Relaxed structures from a DFT study of the gas-phase reaction C6H5NH2 + Si(NH2)(OSiH3)3 → NH3 + Si(OSiH3)3(NHC6H5); second reactant: a molecular model of an amino group on oxide, surface modeled: silicon oxynitride

They can include metastable forms and fragments. Learned potentials proposed many of the starting structures.

The reactants' complex (6 C, 18 H, 2 N, 3 O and 4 Si atoms, singlet), relaxed in ωB97X-D3(BJ):
33
pbc="F F F"
N 1.566 -1.349 -0.299
H 2.195 -0.56 -0.359
H 2.006 -2.187 0.045
C 0.695 -1.527 -1.379
C -0.115 -2.671 -1.449
H -0.024 -3.441 -0.678
C -1.043 -2.816 -2.48
H -1.668 -3.713 -2.515
C -1.188 -1.825 -3.454
H -1.922 -1.939 -4.256
C -0.375 -0.691 -3.391
H -0.469 0.092 -4.15
C 0.562 -0.542 -2.37
H 1.194 0.349 -2.326
N 2.381 1.638 0.517
H 2.528 2.307 -0.226
H 3.147 1.689 1.175
Si 0.801 1.56 1.177
O 0.375 2.918 1.979
Si -0.494 3.137 3.358
H 0.356 2.89 4.551
H -0.975 4.54 3.379
H -1.658 2.213 3.392
O -0.208 1.344 -0.065
Si -1.758 1.1 -0.543
H -2.671 1.697 0.471
H -1.961 1.789 -1.84
H -2.056 -0.342 -0.673
O 0.734 0.361 2.271
Si 0.151 -1.163 2.456
H -0.838 -1.508 1.41
H -0.525 -1.197 3.78
H 1.256 -2.153 2.49
